Relaxed structures: P-421c Pd4S(001) on Pnma TiSi(110)

3 cells of Pd4S(001) on 2 of TiSi(110), with [010] along [001]; the film is strained by −2.9% and −3.4% in the plane and +5.0% along its normal. The learned potential PET-MAD placed the film on the substrate, for up to three pairs of terminations. DFT then relaxed up to 6 Å on each side of the interface, with the rest of the substrate held and the rest of the film rigid, and the same atoms of each slab alone.

The interface (60 Pd, 15 S, 32 Si and 32 Ti atoms), relaxed in r2SCAN+rVV10:
139
Lattice="4.9881 0 0 0 14.8865 0 0 0 40.32" pbc="T T F"
Si 1.836 0.611 6.711
Si 1.836 8.054 6.711
Ti 4.349 0.014 7.328
Ti 4.349 7.457 7.328
Ti 0.602 2.746 7.829
Ti 0.602 10.189 7.829
Si 3.133 2.145 7.912
Si 3.133 9.588 7.912
Si 0.633 5.261 8.182
Si 0.633 12.705 8.182
Ti 3.092 4.509 8.84
Ti 3.092 11.953 8.84
Ti 1.853 7.362 9.239
Ti 1.853 14.805 9.239
Si 4.268 6.593 9.659
Si 4.268 14.037 9.659
Si 1.816 2.371 9.963
Si 1.816 9.814 9.963
Ti 4.36 1.622 10.337
Ti 4.36 9.065 10.337
Ti 0.645 4.509 10.778
Ti 0.645 11.952 10.778
Si 3.232 3.751 11.245
Si 3.232 11.195 11.245
Si 0.725 6.955 11.511
Si 0.725 14.399 11.511
Ti 3.129 6.202 11.931
Ti 3.129 13.646 11.931
Ti 1.855 1.627 12.383
Ti 1.855 9.07 12.383
Si 4.266 0.879 12.8
Si 4.266 8.322 12.8
Si 1.772 4.101 13.079
Si 1.772 11.544 13.079
Ti 4.349 3.353 13.496
Ti 4.349 10.796 13.496
Ti 0.631 6.231 13.965
Ti 0.631 13.663 13.962
Si 3.216 5.465 14.422
Si 3.22 12.895 14.405
Si 0.715 1.255 14.629
Si 0.728 8.695 14.662
Ti 3.113 0.497 15.049
Ti 3.131 7.941 15.128
Ti 1.819 3.387 15.557
Ti 1.893 10.785 15.629
Si 4.273 2.667 15.87
Si 4.346 10.081 15.988
Si 1.727 5.848 16.239
Si 1.754 13.252 16.218
Ti 4.358 12.534 16.738
Ti 4.287 5.065 16.79
Ti 0.549 0.506 17.028
Ti 0.544 7.913 17.108
Si 3.14 14.663 17.494
Si 3.083 7.205 17.669
Ti 2.973 2.283 17.877
Si 0.551 2.926 17.973
Si 0.777 10.243 18.084
Ti 3.206 9.672 18.193
Ti 1.673 5.197 18.66
Ti 2 12.506 18.656
Si 4.731 13.981 19.216
Si 3.976 4.141 19.344
Pd 1.917 0.318 19.389
Pd 4.486 11.563 19.514
Pd 4.268 6.429 19.594
Pd 1.725 7.972 19.567
Pd 4.467 1.475 19.838
Pd 1.978 2.995 20.254
Pd 1.979 10.636 20.542
Pd 4.302 9.107 20.694
Pd 3.12 13.357 20.856
Pd 1.632 5.594 21.135
Pd 4.495 3.779 21.537
Pd 0.544 14.403 21.582
S 0.405 7.423 21.829
S 0.801 1.843 22.08
S 0.703 12.04 22.094
Pd 2.255 8.508 22.588
Pd 3.768 10.97 22.742
Pd 3.747 6.12 22.774
Pd 3.731 1.195 23.005
Pd 2.152 3.535 23.056
Pd 2.312 13.238 23.285
Pd 4.703 8.519 23.936
Pd 1.25 6.107 24.017
Pd 1.291 10.752 24.061
Pd 4.774 13.47 24.139
Pd 1.28 0.952 24.184
Pd 4.714 3.744 24.287
S 2.879 4.862 24.964
S 3.078 9.697 25.041
S 3.08 14.683 25.047
Pd 4.187 1.554 25.927
Pd 1.835 3.043 25.922
Pd 4.187 6.516 25.927
Pd 1.835 8.005 25.922
Pd 4.187 11.478 25.927
Pd 1.835 12.967 25.922
Pd 4.326 4.036 27.049
Pd 4.326 8.999 27.049
Pd 4.326 13.961 27.049
Pd 1.69 0.562 27.053
Pd 1.69 5.524 27.053
Pd 1.69 10.486 27.053
S 0.512 2.299 27.963
S 0.512 7.262 27.963
S 0.512 12.224 27.963
Pd 3.744 1.13 28.85
Pd 3.744 6.092 28.85
Pd 3.744 11.054 28.85
Pd 2.271 3.471 28.851
Pd 2.271 8.433 28.851
Pd 2.271 13.395 28.851
Pd 1.237 1.007 29.96
Pd 4.776 3.596 29.955
Pd 1.237 5.969 29.96
Pd 4.776 8.558 29.955
Pd 1.237 10.931 29.96
Pd 4.776 13.52 29.955
S 3.006 4.779 30.822
S 3.006 9.741 30.822
S 3.006 14.703 30.822
Pd 4.152 1.561 31.834
Pd 1.846 3.049 31.839
Pd 4.152 6.523 31.834
Pd 1.846 8.011 31.839
Pd 4.152 11.486 31.834
Pd 1.846 12.973 31.839
Pd 1.676 0.522 32.83
Pd 4.32 4.084 32.823
Pd 1.676 5.485 32.83
Pd 4.32 9.046 32.823
Pd 1.676 10.447 32.83
Pd 4.32 14.009 32.823
S 0.499 2.301 33.62
S 0.499 7.263 33.62
S 0.499 12.226 33.62

The strained slab of P-421c Pd4S(001) alone (60 Pd and 15 S atoms), relaxed in r2SCAN+rVV10:
75
Lattice="4.9881 0 0 0 14.8865 0 0 0 26.88" pbc="T T F"
Pd 4.204 1.508 6.685
Pd 1.886 3.001 6.685
Pd 4.203 6.47 6.685
Pd 1.885 7.962 6.683
Pd 4.203 11.432 6.684
Pd 1.885 12.924 6.683
Pd 1.784 0.471 7.771
Pd 4.307 4.036 7.768
Pd 1.784 5.435 7.774
Pd 4.305 8.999 7.767
Pd 1.783 10.395 7.774
Pd 4.306 13.96 7.767
S 0.552 2.254 8.384
S 0.55 7.218 8.383
S 0.551 12.179 8.383
Pd 3.833 1.115 9.526
Pd 2.265 3.385 9.524
Pd 3.835 6.077 9.527
Pd 2.264 8.346 9.523
Pd 3.834 11.04 9.526
Pd 2.263 13.31 9.523
Pd 1.307 0.943 10.663
Pd 4.791 3.556 10.66
Pd 1.308 5.904 10.665
Pd 4.79 8.519 10.659
Pd 1.308 10.867 10.664
Pd 4.789 13.482 10.66
S 3.052 4.733 11.518
S 3.051 9.695 11.518
S 3.05 14.658 11.518
Pd 4.226 1.507 12.449
Pd 1.875 2.997 12.444
Pd 4.226 6.469 12.449
Pd 1.875 7.959 12.444
Pd 4.226 11.432 12.449
Pd 1.875 12.921 12.444
Pd 1.729 0.516 13.575
Pd 4.365 3.99 13.571
Pd 1.729 5.478 13.575
Pd 4.365 8.952 13.571
Pd 1.729 10.44 13.575
Pd 4.365 13.915 13.571
S 0.551 2.253 14.485
S 0.551 7.215 14.485
S 0.551 12.177 14.485
Pd 3.783 1.084 15.372
Pd 2.31 3.424 15.373
Pd 3.783 6.046 15.372
Pd 2.31 8.386 15.373
Pd 3.783 11.008 15.372
Pd 2.31 13.349 15.373
Pd 1.276 0.961 16.482
Pd 4.815 3.549 16.477
Pd 1.276 5.923 16.482
Pd 4.815 8.512 16.477
Pd 1.276 10.885 16.482
Pd 4.815 13.474 16.477
S 3.045 4.733 17.344
S 3.045 9.695 17.344
S 3.045 14.657 17.344
Pd 4.191 1.515 18.356
Pd 1.885 3.002 18.361
Pd 4.191 6.477 18.356
Pd 1.885 7.965 18.361
Pd 4.191 11.439 18.356
Pd 1.885 12.927 18.361
Pd 4.359 4.038 19.345
Pd 4.359 9 19.345
Pd 4.359 13.962 19.345
Pd 1.715 0.476 19.352
Pd 1.715 5.438 19.352
Pd 1.715 10.4 19.352
S 0.538 2.255 20.142
S 0.538 7.217 20.142
S 0.538 12.179 20.142

The interface (60 Pd, 15 S, 32 Si and 32 Ti atoms), relaxed in r2SCAN+rVV10:
139
Lattice="4.9881 0 0 0 14.8865 0 0 0 40.32" pbc="T T F"
Ti 1.946 5.649 6.911
Ti 1.946 13.092 6.911
Si 4.44 4.837 6.983
Si 4.44 12.28 6.983
Si 1.782 0.674 7.207
Si 1.782 8.117 7.207
Ti 4.365 7.326 7.861
Ti 4.365 14.769 7.861
Ti 0.637 2.788 8.288
Ti 0.637 10.232 8.288
Si 3.182 2.089 8.458
Si 3.182 9.532 8.458
Si 0.682 5.229 8.971
Si 0.682 12.672 8.971
Ti 3.116 4.489 9.345
Ti 3.116 11.932 9.345
Ti 1.85 7.371 9.789
Ti 1.85 14.814 9.789
Si 4.242 6.614 10.252
Si 4.242 14.057 10.252
Si 1.804 2.362 10.486
Si 1.804 9.805 10.486
Ti 4.354 1.622 10.89
Ti 4.354 9.065 10.89
Ti 0.635 4.475 11.397
Ti 0.635 11.918 11.397
Si 3.214 3.738 11.793
Si 3.214 11.181 11.793
Si 0.722 6.939 12.064
Si 0.722 14.382 12.064
Ti 3.133 6.191 12.481
Ti 3.133 13.634 12.481
Ti 1.855 1.627 12.951
Ti 1.855 9.07 12.951
Si 4.257 0.865 13.378
Si 4.259 8.316 13.371
Si 1.775 11.545 13.644
Si 1.775 4.087 13.661
Ti 4.349 3.342 14.049
Ti 4.354 10.792 14.067
Ti 0.612 6.213 14.533
Ti 0.633 13.656 14.579
Si 3.204 5.461 14.961
Si 3.187 12.917 14.955
Si 0.746 1.257 15.178
Si 0.727 8.682 15.203
Ti 3.144 0.469 15.734
Ti 3.137 7.923 15.712
Ti 1.851 3.364 16.136
Ti 1.891 10.785 16.069
Si 4.291 2.625 16.494
Si 4.319 10.062 16.54
Si 1.748 5.861 16.775
Si 1.812 13.196 16.939
Ti 4.33 5.042 17.238
Ti 4.345 12.517 17.172
Ti 0.641 0.539 17.545
Ti 0.571 7.98 17.618
Si 3.025 7.128 18.294
Si 0.86 10.732 18.373
Si 3.196 14.536 18.426
Ti 3.016 2.232 18.582
Si 0.535 2.919 18.572
Ti 3.165 9.63 18.748
Pd 1.918 4.8 18.863
Pd 0.995 13.565 19.27
Pd 4.748 6.519 19.664
Pd 4.28 11.558 19.91
Pd 4.844 1.043 20.003
Pd 0.75 9.049 20.035
Pd 4.261 3.949 20.365
Pd 2.19 6.868 20.681
Pd 3.339 13.842 20.746
Pd 1.82 2.721 20.821
Pd 1.795 11.475 20.812
Pd 3.435 9.12 21.316
S 2.658 0.862 21.938
S 3.091 5.233 21.968
Pd 0.868 14.338 22.046
Pd 4.665 6.883 22.403
Pd 4.514 2.077 22.558
S 2.774 10.768 22.717
Pd 4.655 11.944 22.676
Pd 1.035 4.516 22.771
Pd 0.961 9.373 22.791
Pd 2.151 6.901 23.691
Pd 3.627 14.538 23.704
Pd 1.956 2.004 23.852
Pd 3.566 4.327 24.019
Pd 1.989 12.375 24.052
Pd 3.58 9.202 24.17
S 0.527 8.056 24.808
S 0.374 3.241 24.9
S 0.109 13.339 24.927
Pd 1.448 0.077 25.746
Pd 4.085 1.566 25.74
Pd 1.448 5.039 25.746
Pd 4.085 6.528 25.74
Pd 1.448 10.001 25.746
Pd 4.085 11.491 25.74
Pd 1.587 2.559 26.868
Pd 3.939 4.047 26.872
Pd 1.587 7.522 26.868
Pd 3.939 9.009 26.872
Pd 1.587 12.484 26.868
Pd 3.939 13.972 26.872
S 2.761 0.822 27.781
S 2.761 5.785 27.781
S 2.761 10.747 27.781
Pd 4.521 1.994 28.67
Pd 1.005 4.615 28.668
Pd 4.521 6.956 28.67
Pd 1.005 9.577 28.668
Pd 4.521 11.918 28.67
Pd 1.005 14.54 28.668
Pd 2.038 2.119 29.774
Pd 3.486 4.492 29.779
Pd 2.038 7.081 29.774
Pd 3.486 9.454 29.779
Pd 2.038 12.043 29.774
Pd 3.486 14.417 29.779
S 0.267 3.302 30.64
S 0.267 8.264 30.64
S 0.267 13.226 30.64
Pd 1.414 0.084 31.653
Pd 4.095 1.572 31.658
Pd 1.414 5.047 31.653
Pd 4.095 6.534 31.658
Pd 1.414 10.009 31.653
Pd 4.095 11.496 31.658
Pd 1.581 2.607 32.642
Pd 3.926 4.008 32.649
Pd 1.581 7.569 32.642
Pd 3.926 8.97 32.649
Pd 1.581 12.532 32.642
Pd 3.926 13.932 32.649
S 2.748 0.824 33.439
S 2.748 5.787 33.439
S 2.748 10.749 33.439

The interface (60 Pd, 15 S, 32 Si and 32 Ti atoms), relaxed in r2SCAN+rVV10:
139
Lattice="4.9881 0 0 0 14.8865 0 0 0 40.32" pbc="T T F"
Ti 1.946 5.649 6.987
Ti 1.946 13.092 6.987
Si 4.44 4.837 7.058
Si 4.44 12.28 7.058
Si 1.782 0.674 7.282
Si 1.782 8.117 7.282
Ti 4.365 7.326 7.936
Ti 4.365 14.769 7.936
Ti 0.637 2.788 8.363
Ti 0.637 10.232 8.363
Si 3.182 2.089 8.533
Si 3.182 9.532 8.533
Si 0.682 5.229 9.046
Si 0.682 12.672 9.046
Ti 3.116 4.489 9.42
Ti 3.116 11.932 9.42
Ti 1.85 7.371 9.865
Ti 1.85 14.814 9.865
Si 4.242 6.614 10.328
Si 4.242 14.057 10.328
Si 1.804 2.362 10.561
Si 1.804 9.805 10.561
Ti 4.354 1.622 10.966
Ti 4.354 9.065 10.966
Ti 0.635 4.475 11.472
Ti 0.635 11.918 11.472
Si 3.214 3.738 11.869
Si 3.214 11.181 11.869
Si 0.722 6.939 12.139
Si 0.722 14.382 12.139
Ti 3.133 6.191 12.556
Ti 3.133 13.634 12.556
Ti 1.855 1.627 13.026
Ti 1.855 9.07 13.026
Si 4.267 8.314 13.446
Si 4.264 0.878 13.456
Si 1.78 11.535 13.711
Si 1.77 4.08 13.763
Ti 4.365 10.781 14.131
Ti 4.341 3.337 14.176
Ti 0.609 6.212 14.623
Ti 0.662 13.676 14.598
Si 3.234 12.921 14.953
Si 3.205 5.456 15.066
Si 0.745 1.282 15.281
Si 0.736 8.682 15.301
Ti 3.169 0.478 15.792
Ti 3.158 7.933 15.758
Ti 1.894 10.799 16.138
Ti 1.846 3.373 16.291
Si 4.301 10.065 16.607
Si 4.274 2.604 16.713
Si 1.894 13.257 16.845
Si 1.749 5.908 16.873
Ti 4.42 12.533 17.103
Ti 4.332 5.083 17.373
Ti 0.735 0.474 17.625
Ti 0.631 8.051 17.775
Si 3.083 7.238 18.305
Si 0.696 10.782 18.445
Si 3.413 14.448 18.43
Si 0.577 2.847 18.745
Ti 3.2 9.722 18.869
Ti 3.018 2.025 18.963
Pd 1.802 4.939 18.99
Pd 1.532 13.103 19.162
Pd 4.11 12.262 19.834
Pd 4.644 6.847 19.924
Pd 0.344 0.711 20.127
Pd 4.212 4.082 20.249
Pd 0.826 9.345 20.217
S 2.623 0.863 21.037
S 2.716 10.691 21.038
Pd 1.645 3.084 21.141
S 2.552 5.409 21.269
Pd 1.501 12.523 21.837
Pd 1.505 7.348 21.929
Pd 3.804 8.84 21.901
Pd 3.86 14.032 21.924
Pd 3.958 2.006 22.509
Pd 4.028 6.317 22.835
Pd 1.302 0.204 22.895
Pd 4.045 11.474 22.876
Pd 1.372 9.916 23.007
Pd 1.37 4.891 23.174
S 0.209 8.095 23.839
S 0.27 13.185 23.844
S 0.245 3.127 23.968
Pd 2.1 2.085 24.742
Pd 3.539 14.462 24.702
Pd 3.555 4.423 24.8
Pd 2.071 7.086 24.799
Pd 3.549 9.42 24.757
Pd 2.066 12.066 24.76
Pd 4.562 1.96 25.889
Pd 1.055 4.585 25.886
Pd 4.562 6.922 25.889
Pd 1.055 9.547 25.886
Pd 4.562 11.885 25.889
Pd 1.055 14.509 25.886
S 2.812 0.784 26.789
S 2.812 5.746 26.789
S 2.812 10.709 26.789
Pd 1.638 2.524 27.698
Pd 3.989 4.013 27.703
Pd 1.638 7.486 27.698
Pd 3.989 8.976 27.703
Pd 1.638 12.448 27.698
Pd 3.989 13.938 27.703
Pd 4.155 1.507 28.727
Pd 4.155 6.469 28.727
Pd 4.155 11.431 28.727
Pd 1.606 0.082 29.065
Pd 1.606 5.044 29.065
Pd 1.606 10.006 29.065
S 0.349 3.212 29.626
S 0.349 8.174 29.626
S 0.349 13.136 29.626
Pd 2.286 2.527 30.502
Pd 2.286 7.489 30.502
Pd 2.286 12.451 30.502
Pd 4.037 4.658 30.705
Pd 4.037 9.62 30.705
Pd 4.037 14.582 30.705
Pd 4.651 2.102 31.771
Pd 4.651 7.064 31.771
Pd 4.651 12.027 31.771
Pd 1.7 0.304 31.981
Pd 1.7 5.266 31.981
Pd 1.7 10.229 31.981
Pd 2.037 2.972 33.183
Pd 2.037 7.934 33.183
Pd 2.037 12.896 33.183
S 3.3 1.124 33.374
Pd 4.533 4.222 33.365
S 3.3 6.086 33.374
Pd 4.533 9.184 33.365
S 3.3 11.048 33.374
Pd 4.533 14.146 33.365

The strained slab of P-421c Pd4S(001) alone (60 Pd and 15 S atoms), relaxed in r2SCAN+rVV10:
75
Lattice="4.9881 0 0 0 14.8865 0 0 0 26.88" pbc="T T F"
S 1.896 11.982 6.542
S 1.959 1.56 6.629
Pd 4.25 12.055 7.023
Pd 1.585 14.264 7.042
Pd 4.21 1.362 7.12
S 3.103 5.851 7.178
Pd 4.595 7.567 7.168
Pd 1.077 9.922 7.24
Pd 0.938 5.141 7.28
Pd 3.543 9.756 8.228
Pd 3.754 4.006 8.319
Pd 1.398 2.611 8.538
Pd 2.028 7.493 8.457
Pd 1.795 12.208 8.843
Pd 4.09 14.104 8.751
Pd 4.247 6.378 9.637
Pd 1.594 0.167 9.703
Pd 4.02 1.72 9.811
Pd 1.597 5.051 9.899
Pd 1.328 9.743 9.896
Pd 4.238 11.597 9.941
S 0.456 13.353 10.634
S 0.418 3.279 10.684
S 0.236 8.029 10.777
Pd 3.597 9.43 11.526
Pd 3.628 4.44 11.584
Pd 2.158 7.093 11.572
Pd 2.066 12.011 11.625
Pd 3.588 14.365 11.597
Pd 2.095 2.099 11.661
Pd 4.599 1.956 12.738
Pd 1.093 4.581 12.734
Pd 4.599 6.918 12.738
Pd 1.093 9.543 12.734
Pd 4.599 11.88 12.738
Pd 1.093 14.505 12.734
S 2.85 0.78 13.637
S 2.85 5.742 13.637
S 2.85 10.704 13.637
Pd 1.676 2.519 14.546
Pd 1.676 7.482 14.546
Pd 1.676 12.444 14.546
Pd 4.027 4.009 14.551
Pd 4.027 8.971 14.551
Pd 4.027 13.933 14.551
Pd 4.192 1.503 15.576
Pd 4.192 6.465 15.576
Pd 4.192 11.427 15.576
Pd 1.644 0.077 15.913
Pd 1.644 5.039 15.913
Pd 1.644 10.002 15.913
S 0.387 3.207 16.475
S 0.387 8.169 16.475
S 0.387 13.132 16.475
Pd 2.323 2.522 17.351
Pd 2.323 7.484 17.351
Pd 2.323 12.446 17.351
Pd 4.074 4.654 17.553
Pd 4.074 9.616 17.553
Pd 4.074 14.578 17.553
Pd 4.689 2.098 18.62
Pd 4.689 7.06 18.62
Pd 4.689 12.022 18.62
Pd 1.738 0.3 18.829
Pd 1.738 5.262 18.829
Pd 1.738 10.224 18.829
Pd 2.074 2.967 20.032
Pd 2.074 7.929 20.032
Pd 2.074 12.891 20.032
S 3.337 1.119 20.223
Pd 4.57 4.217 20.213
S 3.337 6.082 20.223
Pd 4.57 9.179 20.213
S 3.337 11.044 20.223
Pd 4.57 14.142 20.213
